Relaxed structures from a DFT study of Mg on C's site in SiC (P63mc)

They can include metastable forms and reference structures, such as a clean host or a free molecule. Learned potentials proposed many of the starting structures, and made any amorphous part.

A periodic cell (C47MgSi48), relaxed in HSE06:
96
Lattice="0 0 10.0772 9.2335 5.3309 0 0 10.6619 0" pbc="T T T"
Si 1.568 2.665 0.013
Si 0.017 5.322 0.019
Si 3.086 5.331 0.024
Si 1.547 7.957 0.007
Si 4.611 7.994 0.016
Si 6.157 10.646 0.022
Si 3.114 10.667 0.004
Si 4.628 13.31 0.018
Si 7.706 13.296 0.013
Mg 8.124 5.967 1.461
C 4.631 2.673 1.903
C 1.638 2.778 1.901
C 6.181 5.305 1.931
C 3.094 5.395 1.906
C 4.589 8.005 1.9
C 7.728 7.973 1.93
C 1.455 8.052 1.875
C 6.104 10.606 1.904
C 9.231 10.637 1.904
C 2.993 10.694 1.872
C 7.641 13.176 1.901
Si 1.145 10.007 2.334
Si 3.096 1.789 2.519
Si 1.571 4.504 2.536
Si 4.617 4.452 2.545
Si 3.02 7.177 2.52
Si 4.525 9.779 2.518
Si 7.684 9.757 2.544
Si 6.114 12.368 2.535
Si 9.224 12.409 2.521
Si 6.104 7.128 2.586
Si 7.691 14.811 2.746
Si 0.263 1.902 2.752
C 3.062 1.794 4.419
C 1.534 4.467 4.43
C 4.597 4.451 4.435
C 3.058 7.132 4.412
C 1.457 9.815 4.35
C 4.582 9.771 4.41
C 7.674 9.775 4.435
C 6.128 12.421 4.429
C 9.209 12.436 4.42
C 6.147 7.106 4.46
C 0.006 1.842 4.573
C 7.636 15.057 4.572
Si 4.602 2.665 5.049
Si 3.066 5.358 5.047
Si 1.51 8.04 4.992
Si 3.023 10.659 4.99
Si 6.123 10.65 5.048
Si 1.562 2.711 5.102
Si 6.122 5.322 5.098
Si 9.212 5.337 5.072
Si 4.592 8.007 5.053
Si 7.679 8.021 5.098
Si 9.221 10.667 5.051
Si 7.663 13.275 5.098
C -0.001 5.325 6.94
C 3.084 5.337 6.937
C 1.548 7.99 6.889
C 4.611 7.994 6.942
C 6.15 10.645 6.937
C 3.082 10.654 6.887
C 4.617 13.325 6.938
C 1.562 2.695 6.959
C 6.151 5.329 6.981
C 7.688 7.991 6.981
C 0.005 10.654 6.957
C 7.679 13.285 6.957
Si 0.005 8.84 7.51
Si 1.575 11.563 7.512
Si 0.009 3.555 7.575
Si 3.098 3.566 7.586
Si 1.542 6.221 7.555
Si 4.613 6.224 7.58
Si 7.71 6.204 7.588
Si 3.069 8.889 7.55
Si 6.145 8.879 7.58
Si 4.615 11.54 7.554
Si 7.69 11.521 7.585
Si 6.157 14.198 7.575
C 0.024 8.766 9.361
C 1.65 11.586 9.363
C 0.023 3.548 9.47
C 3.105 3.559 9.476
C 1.558 6.192 9.452
C 4.626 6.219 9.473
C 7.756 6.179 9.493
C 3.078 8.88 9.453
C 6.159 8.869 9.474
C 4.647 11.543 9.45
C 7.701 11.518 9.476
C 6.169 14.193 9.469
Si 0.285 10.492 9.921
Si 6.132 5.29 10.067
Si 7.715 8.027 10.066

A periodic cell (C47MgSi48, charge -1, net moment 1 μB), relaxed in HSE06:
96
Lattice="0 0 10.0772 9.2335 5.3309 0 0 10.6619 0" pbc="T T T"
Si 4.618 2.666 0.006
Si 3.069 5.325 0.015
Si 6.122 5.338 0.005
Si 1.521 7.976 0.005
Si 4.603 7.982 0.008
Si 7.668 7.99 0.006
Si 6.146 10.657 0.015
Si 9.214 10.656 0.008
Si 7.683 13.293 0.005
Mg 1.153 0.665 1.432
C 1.525 2.671 1.914
C 4.638 2.677 1.887
C 3.104 5.287 1.895
C 6.188 5.364 1.873
C 1.58 7.846 1.886
C 4.591 8.002 1.892
C 7.585 8.106 1.887
C 3.077 10.648 1.913
C 9.227 10.637 1.892
C 6.132 10.705 1.894
C 7.739 13.338 1.873
Si 8.018 15.288 2.328
Si 1.542 4.432 2.525
Si 4.673 4.452 2.511
Si 3.106 7.045 2.521
Si 6.125 7.115 2.508
Si 4.609 9.781 2.525
Si 7.654 9.828 2.521
Si 9.224 12.408 2.508
Si 6.192 12.483 2.51
Si 3.13 1.808 2.571
Si 8.99 7.227 2.693
Si 1.516 9.501 2.693
C 3.078 1.777 4.447
C 1.549 4.45 4.419
C 4.633 4.44 4.403
C 7.74 4.469 4.359
C 0.01 7.106 4.409
C 3.093 7.094 4.417
C 6.16 7.117 4.41
C 4.628 9.778 4.419
C 7.69 9.793 4.417
C 6.162 12.454 4.403
C 9.217 7.165 4.537
C 1.58 9.73 4.536
Si 0.004 0.002 5.043
Si 4.634 2.675 5.043
Si 0.002 5.337 5.037
Si 3.098 5.323 5.036
Si 6.194 5.32 4.992
Si 4.623 7.995 5.037
Si 6.16 10.683 5.036
Si 7.704 13.365 4.991
Si 1.538 2.689 5.072
Si 1.559 7.956 5.078
Si 7.67 8.033 5.078
Si 3.098 10.648 5.072
C 4.615 2.664 6.931
C 3.077 5.318 6.926
C 6.144 5.323 6.889
C 9.223 5.324 6.937
C 1.545 7.959 6.94
C 4.611 7.994 6.927
C 7.666 8.02 6.94
C 6.144 10.667 6.926
C 9.229 10.657 6.927
C 7.683 13.32 6.888
C 1.536 2.666 6.955
C 3.077 10.659 6.955
Si 6.161 3.556 7.545
Si 4.615 6.212 7.549
Si 7.66 6.229 7.513
Si 7.687 11.551 7.549
Si 9.225 14.18 7.513
Si 1.524 0.879 7.575
Si 3.081 3.549 7.566
Si 1.537 6.196 7.573
Si 3.071 8.871 7.559
Si 6.135 8.894 7.573
Si 9.219 8.884 7.558
Si 4.614 11.554 7.566
C 6.153 3.552 9.448
C 4.586 6.213 9.443
C 7.59 6.251 9.365
C 7.675 11.526 9.442
C 9.209 14.108 9.365
C 1.518 0.876 9.452
C 3.082 3.553 9.458
C 1.53 6.195 9.461
C 3.066 8.866 9.453
C 6.13 8.888 9.461
C 9.211 8.883 9.453
C 4.619 11.553 9.458
Si 1.528 2.707 10.046
Si 3.109 10.631 10.046
Si 8.944 15.824 9.989

A periodic cell (C47MgSi48, charge -2), relaxed in HSE06:
96
Lattice="0 0 10.0772 9.2335 5.3309 0 0 10.6619 0" pbc="T T T"
Si 0 5.325 0.006
Si 6.103 5.34 0.02
Si 3.08 5.373 0.018
Si 1.512 8.014 0.015
Si 4.611 7.999 0.005
Si 7.697 7.963 0.016
Si 6.194 10.642 0.018
Si 7.675 13.275 0.019
Si 8.76 15.716 0.238
Mg 1.272 0.733 1.197
C 1.542 2.671 1.886
C 4.626 2.672 1.887
C 3.071 5.3 1.9
C 6.102 5.352 1.899
C 1.555 7.869 1.897
C 4.578 7.998 1.892
C 7.594 8.072 1.899
C 9.216 10.626 1.892
C 3.084 10.664 1.885
C 6.125 10.669 1.9
C 7.684 13.269 1.898
Si 7.852 15.19 2.365
Si 1.526 4.421 2.515
Si 4.62 4.445 2.522
Si 3.081 7.062 2.528
Si 6.109 7.104 2.516
Si 4.589 9.772 2.515
Si 7.655 9.797 2.529
Si 6.159 12.441 2.521
Si 9.206 12.398 2.514
Si 3.12 1.802 2.558
Si 8.998 7.092 2.633
Si 1.392 9.57 2.632
C 3.069 1.772 4.434
C 1.538 4.449 4.408
C 4.614 4.434 4.416
C 7.718 4.456 4.378
C 3.08 7.096 4.426
C 6.151 7.111 4.417
C 4.621 9.769 4.408
C 7.686 9.781 4.426
C 6.146 12.441 4.414
C 9.232 12.433 4.415
C 9.211 7.148 4.505
C 1.56 9.733 4.502
Si 1.526 2.685 5.049
Si 4.617 2.666 5.044
Si 3.082 5.324 5.04
Si 6.177 5.315 5.007
Si 4.617 7.993 5.038
Si 3.087 10.64 5.048
Si 6.151 10.668 5.039
Si 9.231 10.663 5.039
Si 7.691 13.353 5.007
Si 9.231 5.33 5.054
Si 1.542 7.971 5.076
Si 7.676 8.012 5.077
C 1.539 2.687 6.921
C 4.616 2.664 6.928
C 3.078 5.331 6.924
C 6.149 5.324 6.902
C 4.615 7.995 6.927
C 3.096 10.65 6.92
C 6.155 10.66 6.924
C 9.232 10.661 6.927
C 7.686 13.324 6.901
C 0.009 0.004 6.951
C 1.534 7.975 6.95
C 7.674 8.002 6.951
Si 1.574 0.908 7.575
Si 3.085 3.558 7.56
Si 6.161 3.556 7.552
Si 1.537 6.209 7.576
Si 4.62 6.218 7.555
Si 7.684 6.21 7.559
Si 3.072 8.88 7.554
Si 6.146 8.887 7.577
Si 9.227 8.882 7.554
Si 4.624 11.553 7.56
Si 7.695 11.552 7.555
Si 9.22 14.209 7.559
C 1.843 1.063 9.338
C 0.002 3.551 9.448
C 3.139 3.639 9.447
C 4.587 6.245 9.444
C 7.585 6.227 9.41
C 3.076 8.887 9.447
C 7.703 11.511 9.444
C 4.721 11.559 9.447
C 9.185 14.114 9.409
C 6.161 3.557 9.452
C 1.535 6.221 9.465
C 6.157 8.879 9.466
Si 1.61 2.764 9.989
Si 3.199 10.674 9.99
Si 4.635 2.675 10.075

A periodic cell (C47MgSi48, charge +2), relaxed in HSE06:
96
Lattice="0 0 10.0772 9.2335 5.3309 0 0 10.6619 0" pbc="T T T"
Si 1.528 2.705 0.013
Si 4.598 2.681 0.022
Si 6.114 5.328 0.027
Si 3.054 5.36 0.022
Si 1.539 8.035 0.01
Si 4.612 8.008 0.02
Si 7.705 8.01 0.013
Si 3.09 10.671 0.012
Si 6.149 10.665 0.021
Si 9.219 10.689 0.02
Si 7.646 13.33 0.024
Mg 9.07 15.818 1.127
C 1.571 2.724 1.9
C 4.607 2.688 1.901
C 6.033 5.344 1.907
C 3.021 5.384 1.899
C 7.734 7.928 1.903
C 4.607 8.012 1.902
C 1.479 8.111 1.905
C 6.158 10.629 1.898
C 3.146 10.702 1.9
C 9.219 10.687 1.902
C 7.627 13.27 1.907
Si 3.096 1.814 2.532
Si 1.52 4.494 2.529
Si 4.544 4.467 2.532
Si 6.137 7.097 2.535
Si 3.057 7.155 2.531
Si 4.643 9.771 2.53
Si 7.706 9.768 2.53
Si 6.122 12.409 2.532
Si 9.191 12.471 2.538
Si 0.114 1.844 2.626
Si 7.476 4.363 2.637
Si 1.683 9.875 2.65
C 3.066 1.795 4.426
C 1.518 4.466 4.419
C 4.578 4.455 4.424
C 3.06 7.13 4.42
C 6.139 7.115 4.429
C 4.608 9.781 4.42
C 7.684 9.784 4.419
C 6.127 12.438 4.423
C 9.21 12.46 4.431
C 7.639 4.438 4.523
C 9.231 7.119 4.484
C 1.533 9.801 4.498
Si 1.549 2.704 5.047
Si 4.605 2.683 5.048
Si 9.2 5.336 5.048
Si 3.054 5.352 5.046
Si 1.527 7.994 5.043
Si 4.601 8.011 5.047
Si 7.665 8.021 5.037
Si 6.143 10.669 5.046
Si 9.217 10.678 5.047
Si 6.098 5.34 5.056
Si 3.102 10.69 5.054
Si 7.652 13.313 5.056
C 1.542 2.723 6.923
C 4.605 2.684 6.94
C 6.093 5.342 6.936
C 3.057 5.354 6.937
C 1.543 7.993 6.927
C 4.601 8.014 6.939
C 7.672 8.039 6.922
C 3.111 10.674 6.927
C 6.146 10.671 6.937
C 9.219 10.676 6.939
C 7.653 13.308 6.937
C 9.221 5.35 7.045
Si 1.68 0.993 7.494
Si 7.537 6.309 7.502
Si 9.211 14.078 7.504
Si 3.087 3.595 7.578
Si 6.131 3.565 7.578
Si 1.526 6.219 7.579
Si 4.573 6.247 7.582
Si 3.076 8.899 7.572
Si 6.129 8.912 7.578
Si 9.222 8.911 7.571
Si 7.676 11.537 7.581
Si 4.638 11.576 7.579
Si 0.008 0.041 8.946
C 1.552 0.919 9.416
C 7.678 6.227 9.428
C 9.211 14.241 9.43
C 3.066 3.579 9.469
C 6.137 3.569 9.466
C 4.599 6.239 9.468
C 1.519 6.257 9.473
C 3.073 8.907 9.463
C 6.157 8.886 9.471
C 9.227 8.905 9.463
C 4.614 11.567 9.469
C 7.682 11.564 9.467

A periodic cell (C47MgSi48, charge +4), relaxed in DD-RSH-CAM:
96
Lattice="0 0 10.0772 9.2335 5.3309 0 0 10.6619 0" pbc="T T T"
Si 4.61 2.662 0.013
Si 3.076 5.33 0.006
Si 6.148 5.314 0.003
Si 4.62 7.98 0.009
Si 6.153 10.661 0.006
Si 9.221 10.673 0.01
Si 7.675 13.33 0.004
Mg 0.672 11.039 1.189
C 1.491 2.603 1.893
C 4.598 2.655 1.898
C 3.071 5.303 1.89
C 6.175 5.338 1.895
C 1.526 7.953 1.899
C 4.599 7.986 1.898
C 7.649 8.007 1.898
C 2.999 10.651 1.893
C 6.126 10.669 1.89
C 9.215 10.652 1.899
C 7.71 13.342 1.896
Si 4.615 4.423 2.536
Si 1.524 4.463 2.536
Si 3.096 7.055 2.538
Si 6.126 7.105 2.546
Si 4.629 9.751 2.536
Si 7.659 9.814 2.539
Si 6.137 12.447 2.536
Si 9.216 12.415 2.547
Si 3.076 1.776 2.566
Si 7.645 4.415 2.59
Si 9.144 7.424 2.752
Si 1.777 9.534 2.758
C 3.067 1.771 4.442
C 1.53 4.438 4.418
C 4.609 4.433 4.418
C 3.074 7.095 4.421
C 6.143 7.106 4.43
C 4.608 9.768 4.418
C 7.681 9.777 4.421
C 6.144 12.437 4.418
C 9.226 12.429 4.431
C 7.693 4.442 4.455
C 9.216 7.125 4.534
C 1.546 9.75 4.536
Si 3.076 5.32 5.05
Si 6.124 5.333 5.043
Si 7.681 13.298 5.043
Si 1.564 2.692 5.077
Si 4.619 2.667 5.056
Si 9.215 5.321 5.08
Si 1.538 7.929 5.082
Si 4.604 7.991 5.055
Si 7.636 8.029 5.081
Si 3.114 10.67 5.078
Si 6.146 10.666 5.05
Si 9.222 10.653 5.055
C 1.542 2.692 6.943
C 4.612 2.663 6.941
C 3.07 5.322 6.936
C 6.116 5.319 6.918
C 1.558 7.953 6.94
C 4.607 7.992 6.939
C 7.666 8.034 6.939
C 3.103 10.651 6.943
C 6.144 10.66 6.936
C 9.225 10.656 6.939
C 7.665 13.299 6.919
C 9.22 5.323 7.056
Si 1.643 0.948 7.496
Si 7.55 6.297 7.499
Si 9.229 14.052 7.5
Si 6.143 3.547 7.569
Si 3.094 3.565 7.575
Si 1.538 6.181 7.582
Si 4.589 6.219 7.572
Si 3.082 8.867 7.568
Si 6.123 8.902 7.581
Si 9.221 8.897 7.568
Si 7.681 11.526 7.572
Si 4.635 11.559 7.575
Si 9.174 5.298 9.032
C 1.543 0.891 9.409
C 7.665 6.237 9.418
C 0.001 8.852 9.421
C 3.076 3.552 9.47
C 6.15 3.551 9.462
C 1.534 6.215 9.474
C 4.618 6.21 9.467
C 3.079 8.869 9.459
C 6.149 8.883 9.473
C 9.22 8.894 9.459
C 4.614 11.55 9.47
C 7.687 11.556 9.468
Si 1.524 2.713 10.042
Si 3.112 10.625 10.041
Si 1.552 7.986 10.071
Si 7.692 8.013 10.071

A periodic cell (C47MgSi48, charge +3, net moment 1 μB), relaxed in DD-RSH-CAM:
96
Lattice="0 0 10.0772 9.2335 5.3309 0 0 10.6619 0" pbc="T T T"
Si 1.538 2.673 0.017
Si -0.001 5.323 0.026
Si 3.068 5.322 0.024
Si 1.541 7.987 0.021
Si 4.612 7.976 0.026
Si 3.076 10.632 0.02
Si 6.144 10.635 0.025
Si 4.603 13.297 0.025
Si 7.664 13.291 0.019
Mg 8.588 5.625 1.21
C 1.599 2.709 1.91
C 0.003 5.304 1.91
C 3.085 5.349 1.905
C 6.185 5.299 1.905
C 7.734 7.915 1.905
C 1.496 8.015 1.91
C 4.62 7.97 1.909
C 6.133 10.591 1.905
C 3.05 10.656 1.909
C 7.658 13.214 1.912
C 4.623 13.302 1.91
Si 4.6 4.417 2.541
Si 1.563 4.475 2.544
Si 3.076 7.111 2.543
Si 4.603 9.734 2.541
Si 7.698 9.751 2.543
Si 3.095 12.432 2.549
Si 6.12 12.355 2.545
Si 6.15 7.08 2.565
Si 1.542 9.775 2.591
Si 9.222 12.399 2.55
Si 0.127 1.988 2.718
Si 7.491 14.845 2.736
C 1.537 4.435 4.431
C 4.606 4.421 4.429
C 3.072 7.094 4.429
C 6.154 7.082 4.448
C 4.606 9.747 4.427
C 7.689 9.751 4.429
C 3.074 12.423 4.438
C 6.14 12.404 4.433
C 9.222 12.415 4.439
C 0.009 1.778 4.539
C 1.519 9.764 4.467
C 7.666 15.057 4.551
Si 1.534 7.959 5.046
Si 3.091 10.649 5.047
Si 1.575 2.683 5.083
Si 3.073 5.321 5.057
Si 6.111 5.314 5.081
Si 4.604 7.979 5.06
Si 7.669 8.001 5.074
Si 6.143 10.632 5.057
Si 9.23 10.638 5.061
Si 7.674 13.25 5.089
Si 4.615 13.306 5.061
Si 9.228 15.97 5.083
C 1.556 2.69 6.946
C 3.076 5.316 6.946
C 1.552 7.955 6.928
C 4.608 7.978 6.949
C 7.681 8.003 6.949
C 3.106 10.635 6.926
C 6.15 10.634 6.946
C 9.229 10.639 6.949
C 4.613 13.307 6.949
C 6.117 5.304 6.954
C 7.662 13.265 6.952
C 0.001 10.639 7.073
Si 7.58 6.261 7.513
Si 1.675 11.616 7.51
Si 9.223 14.039 7.515
Si 0.002 3.548 7.58
Si 3.1 3.559 7.591
Si 1.54 6.182 7.583
Si 4.588 6.212 7.585
Si 3.078 8.863 7.578
Si 6.132 8.876 7.585
Si 4.634 11.533 7.582
Si 7.683 11.494 7.593
Si 6.141 14.182 7.581
Si 0.05 10.62 9.04
C 7.686 6.201 9.428
C 1.565 11.558 9.427
C 9.218 14.171 9.437
C 0.005 3.544 9.471
C 3.079 3.544 9.482
C 1.534 6.213 9.478
C 4.61 6.205 9.477
C 3.072 8.868 9.473
C 6.151 8.859 9.478
C 4.609 11.525 9.477
C 7.688 11.523 9.483
C 6.145 14.184 9.471
Si 6.109 5.279 10.068
Si 7.702 8.017 10.07

A periodic cell (C47MgSi48, charge +2, net moment 2 μB), relaxed in DD-RSH-CAM:
96
Lattice="0 0 10.0772 9.2335 5.3309 0 0 10.6619 0" pbc="T T T"
Si 1.516 2.702 0.018
Si 4.594 2.676 0.02
Si 3.062 5.347 0.02
Si 6.127 5.329 0.017
Si 1.545 8.007 0.017
Si 4.608 8.007 0.02
Si 7.687 8.033 0.016
Si 3.076 10.66 0.018
Si 6.14 10.676 0.02
Si 9.218 10.685 0.02
Si 7.657 13.339 0.017
Mg 9.225 5.356 1.155
C 1.545 2.712 1.907
C 4.598 2.679 1.902
C 3.06 5.347 1.897
C 6.099 5.351 1.905
C 1.54 7.97 1.905
C 4.602 8.011 1.902
C 7.65 8.047 1.905
C 3.101 10.68 1.906
C 6.138 10.674 1.897
C 9.217 10.678 1.902
C 7.663 13.305 1.905
Si 3.067 1.795 2.538
Si 4.573 4.45 2.53
Si 1.53 4.484 2.529
Si 3.082 7.101 2.53
Si 6.13 7.127 2.537
Si 4.627 9.781 2.529
Si 7.669 9.817 2.53
Si 6.119 12.434 2.53
Si 9.216 12.444 2.537
Si 7.535 4.375 2.624
Si 9.211 7.294 2.628
Si 1.665 9.7 2.626
C 3.06 1.791 4.431
C 1.523 4.466 4.421
C 4.592 4.452 4.422
C 3.07 7.118 4.422
C 6.14 7.122 4.43
C 4.608 9.784 4.421
C 7.678 9.798 4.422
C 6.131 12.449 4.421
C 9.217 12.455 4.43
C 7.663 4.448 4.491
C 9.217 7.141 4.495
C 1.538 9.779 4.494
Si 1.542 2.706 5.049
Si 4.602 2.681 5.048
Si 3.062 5.346 5.048
Si 6.109 5.349 5.048
Si 9.218 5.346 5.032
Si 1.536 7.982 5.048
Si 4.6 8.012 5.048
Si 7.66 8.037 5.049
Si 3.094 10.68 5.048
Si 6.14 10.677 5.048
Si 9.218 10.676 5.048
Si 7.666 13.313 5.048
C 1.538 2.717 6.929
C 4.603 2.681 6.94
C 3.062 5.345 6.938
C 6.102 5.34 6.928
C 1.548 7.98 6.928
C 4.598 8.013 6.939
C 7.664 8.048 6.929
C 3.102 10.671 6.929
C 6.14 10.677 6.938
C 9.218 10.674 6.939
C 7.654 13.311 6.928
C 9.218 5.345 7.043
Si 1.666 0.985 7.503
Si 7.54 6.315 7.501
Si 9.218 14.068 7.501
Si 3.084 3.587 7.58
Si 6.131 3.563 7.574
Si 1.53 6.208 7.579
Si 4.576 6.243 7.579
Si 3.072 8.895 7.574
Si 6.12 8.918 7.579
Si 9.219 8.911 7.574
Si 7.674 11.539 7.579
Si 4.628 11.574 7.579
Si 9.218 5.345 8.952
C 1.53 0.908 9.433
C 7.676 6.238 9.432
C 9.219 14.225 9.432
C 3.061 3.568 9.47
C 6.137 3.567 9.465
C 1.524 6.238 9.468
C 4.605 6.234 9.468
C 3.067 8.898 9.465
C 6.143 8.898 9.468
C 9.219 8.905 9.465
C 4.6 11.565 9.469
C 7.681 11.569 9.468

A periodic cell (C47MgSi48, charge +1, net moment 1 μB), relaxed in DD-RSH-CAM:
96
Lattice="0 0 10.0772 9.2335 5.3309 0 0 10.6619 0" pbc="T T T"
Si 4.615 2.664 0.001
Si 3.066 5.324 0.004
Si 4.605 7.981 0.002
Si 6.143 10.655 0.004
Si 9.214 10.66 0.002
Mg 1.095 0.633 1.448
C 1.532 2.673 1.914
C 4.637 2.677 1.886
C 0.004 5.319 1.89
C 3.11 5.307 1.887
C 6.195 5.364 1.856
C 1.572 7.899 1.885
C 4.609 8.005 1.89
C 7.626 8.073 1.885
C 3.079 10.652 1.914
C 6.149 10.7 1.887
C 7.743 13.342 1.855
Si 7.878 15.206 2.309
Si 4.666 4.447 2.513
Si 1.556 4.458 2.533
Si 0.008 7.089 2.515
Si 3.113 7.061 2.523
Si 6.143 7.123 2.515
Si 4.636 9.779 2.533
Si 7.67 9.827 2.523
Si 6.184 12.478 2.513
Si 3.133 1.808 2.582
Si 9.095 7.372 2.747
Si 1.684 9.523 2.749
C 7.758 4.479 4.306
C 1.556 4.449 4.423
C 4.64 4.443 4.4
C 0.02 7.108 4.407
C 3.098 7.099 4.414
C 6.166 7.124 4.407
C 4.631 9.785 4.423
C 7.697 9.794 4.414
C 6.168 12.458 4.4
C 3.084 1.78 4.453
C 9.231 7.174 4.552
C 1.595 9.736 4.556
Si 4.64 2.678 5.046
Si 0.009 5.337 5.039
Si 3.103 5.327 5.039
Si 6.193 5.333 4.98
Si 4.627 8 5.04
Si 0.015 10.669 5.034
Si 6.165 10.685 5.039
Si 7.716 13.357 4.98
Si 1.56 2.696 5.096
Si 1.566 7.948 5.087
Si 7.666 8.042 5.086
Si 3.115 10.664 5.096
C 4.618 2.666 6.931
C 3.078 5.317 6.926
C 6.149 5.322 6.874
C 9.217 5.321 6.928
C 1.55 7.96 6.942
C 4.613 7.996 6.926
C 7.669 8.023 6.941
C 6.144 10.668 6.926
C 9.232 10.658 6.925
C 7.684 13.325 6.874
C 1.541 2.661 6.975
C 3.076 10.665 6.976
Si 6.161 3.556 7.534
Si 4.614 6.213 7.537
Si 7.654 6.234 7.495
Si 7.688 11.55 7.537
Si 9.227 14.173 7.496
Si 1.513 0.873 7.574
Si 3.086 3.551 7.568
Si 1.539 6.196 7.57
Si 3.076 8.87 7.56
Si 6.136 8.895 7.57
Si 9.22 8.889 7.559
Si 4.619 11.558 7.569
C 6.15 3.55 9.439
C 4.581 6.213 9.434
C 7.577 6.255 9.353
C 7.671 11.522 9.434
C 9.205 14.098 9.355
C 1.464 0.846 9.495
C 3.074 3.544 9.463
C 1.527 6.197 9.462
C 3.067 8.863 9.454
C 6.13 8.886 9.462
C 9.209 8.886 9.454
C 4.606 11.551 9.463
Si 8.911 5.147 9.911
Si 1.515 2.706 10.046
Si 3.101 10.62 10.047
Si 6.103 5.337 10.054
Si 1.528 7.974 10.068
Si 7.669 7.998 10.067
Si 7.674 13.278 10.054

A periodic cell (C47MgSi48), relaxed in DD-RSH-CAM:
96
Lattice="0 0 10.0772 9.2335 5.3309 0 0 10.6619 0" pbc="T T T"
Si 1.567 2.665 0.013
Si 0.017 5.323 0.019
Si 3.086 5.33 0.024
Si 1.546 7.957 0.006
Si 4.611 7.994 0.016
Si 6.157 10.647 0.022
Si 3.114 10.667 0.004
Si 4.628 13.31 0.018
Si 7.705 13.298 0.013
Mg 8.12 5.969 1.459
C 1.638 2.778 1.901
C 6.18 5.306 1.929
C 3.094 5.395 1.906
C 4.589 8.006 1.899
C 7.726 7.973 1.929
C 1.455 8.051 1.875
C 6.104 10.606 1.904
C 9.231 10.637 1.904
C 2.995 10.695 1.872
C 7.641 13.176 1.901
C 4.632 13.335 1.903
Si 1.149 10.005 2.336
Si 3.096 1.789 2.52
Si 1.571 4.503 2.536
Si 4.617 4.452 2.545
Si 3.021 7.176 2.521
Si 4.527 9.778 2.518
Si 7.685 9.757 2.545
Si 6.114 12.368 2.535
Si 9.223 12.409 2.521
Si 6.103 7.128 2.586
Si 7.69 14.812 2.745
Si 0.262 1.902 2.751
C 3.062 1.793 4.42
C 1.534 4.466 4.43
C 4.597 4.451 4.435
C 3.058 7.132 4.413
C 1.459 9.814 4.352
C 4.583 9.77 4.411
C 7.674 9.776 4.435
C 6.128 12.421 4.428
C 9.209 12.436 4.42
C 6.147 7.105 4.46
C 0.006 1.842 4.573
C 7.636 15.057 4.572
Si 4.603 2.665 5.049
Si 3.066 5.358 5.047
Si 1.51 8.039 4.993
Si 3.024 10.659 4.991
Si 6.123 10.651 5.047
Si 1.562 2.711 5.102
Si 6.122 5.321 5.097
Si 9.213 5.337 5.071
Si 4.592 8.007 5.053
Si 7.68 8.021 5.097
Si 9.221 10.667 5.051
Si 7.663 13.276 5.098
C -0.001 5.325 6.939
C 3.084 5.336 6.937
C 1.548 7.99 6.89
C 4.611 7.994 6.942
C 6.15 10.645 6.937
C 3.083 10.654 6.888
C 4.617 13.325 6.938
C 1.562 2.695 6.959
C 6.151 5.329 6.981
C 7.687 7.991 6.981
C 0.005 10.654 6.957
C 7.679 13.285 6.956
Si 0.005 8.84 7.51
Si 1.576 11.563 7.513
Si 0.009 3.555 7.575
Si 3.097 3.566 7.586
Si 1.542 6.221 7.555
Si 4.613 6.224 7.58
Si 7.71 6.204 7.587
Si 3.069 8.889 7.551
Si 6.145 8.879 7.58
Si 4.615 11.541 7.554
Si 7.691 11.521 7.585
Si 6.157 14.198 7.574
C 0.024 8.766 9.361
C 1.65 11.585 9.363
C 0.023 3.548 9.469
C 3.105 3.559 9.477
C 1.558 6.192 9.452
C 4.625 6.219 9.473
C 7.754 6.18 9.492
C 3.078 8.88 9.454
C 6.158 8.87 9.474
C 4.647 11.543 9.451
C 7.702 11.519 9.477
C 6.169 14.193 9.468
Si 0.284 10.493 9.92
Si 6.132 5.291 10.066
Si 7.714 8.027 10.065

A periodic cell (C47MgSi48, charge -1, net moment 1 μB), relaxed in DD-RSH-CAM:
96
Lattice="0 0 10.0772 9.2335 5.3309 0 0 10.6619 0" pbc="T T T"
Si 4.617 2.665 0.006
Si 3.069 5.325 0.015
Si 6.121 5.338 0.005
Si 1.522 7.976 0.005
Si 4.603 7.982 0.008
Si 7.669 7.991 0.006
Si 6.146 10.656 0.015
Si 9.214 10.657 0.008
Si 7.683 13.293 0.005
Mg 1.156 0.667 1.431
C 1.525 2.67 1.913
C 4.638 2.678 1.887
C 3.104 5.287 1.895
C 6.19 5.365 1.873
C 1.58 7.845 1.887
C 4.591 8.002 1.893
C 7.584 8.106 1.887
C 3.075 10.648 1.913
C 9.226 10.637 1.892
C 6.132 10.705 1.894
C 7.74 13.339 1.873
Si 8.018 15.288 2.328
Si 1.542 4.431 2.524
Si 4.673 4.452 2.511
Si 3.106 7.045 2.521
Si 6.124 7.115 2.508
Si 4.608 9.781 2.525
Si 7.654 9.829 2.521
Si 9.224 12.408 2.508
Si 6.192 12.482 2.51
Si 3.13 1.808 2.572
Si 8.99 7.227 2.694
Si 1.515 9.5 2.694
C 3.078 1.777 4.447
C 1.549 4.449 4.419
C 4.634 4.44 4.403
C 7.741 4.469 4.358
C 0.01 7.106 4.409
C 3.093 7.094 4.416
C 6.16 7.117 4.41
C 4.628 9.778 4.419
C 7.69 9.793 4.417
C 6.162 12.454 4.403
C 9.217 7.165 4.537
C 1.58 9.73 4.536
Si 0.004 0.002 5.043
Si 4.634 2.675 5.043
Si 0.002 5.336 5.037
Si 3.099 5.323 5.036
Si 6.193 5.32 4.992
Si 4.623 7.995 5.037
Si 6.16 10.683 5.036
Si 7.704 13.365 4.991
Si 1.537 2.69 5.072
Si 1.559 7.956 5.078
Si 7.67 8.033 5.079
Si 3.098 10.648 5.072
C 4.615 2.664 6.931
C 3.077 5.318 6.926
C 6.144 5.324 6.889
C 9.223 5.324 6.938
C 1.545 7.959 6.94
C 4.611 7.994 6.927
C 7.666 8.02 6.94
C 6.144 10.666 6.926
C 9.229 10.657 6.927
C 7.683 13.32 6.888
C 1.536 2.666 6.955
C 3.077 10.658 6.955
Si 6.161 3.556 7.544
Si 4.615 6.212 7.549
Si 7.66 6.229 7.514
Si 7.688 11.551 7.549
Si 9.225 14.179 7.513
Si 1.525 0.88 7.576
Si 3.081 3.548 7.566
Si 1.537 6.196 7.573
Si 3.071 8.871 7.558
Si 6.136 8.893 7.573
Si 9.219 8.884 7.558
Si 4.614 11.554 7.566
C 6.153 3.552 9.448
C 4.586 6.213 9.443
C 7.59 6.252 9.365
C 7.674 11.526 9.443
C 9.21 14.107 9.365
C 1.517 0.875 9.454
C 3.082 3.553 9.458
C 1.53 6.195 9.461
C 3.066 8.865 9.452
C 6.13 8.888 9.462
C 9.211 8.884 9.453
C 4.619 11.553 9.458
Si 1.528 2.708 10.045
Si 3.109 10.631 10.045
Si 8.943 15.824 9.988
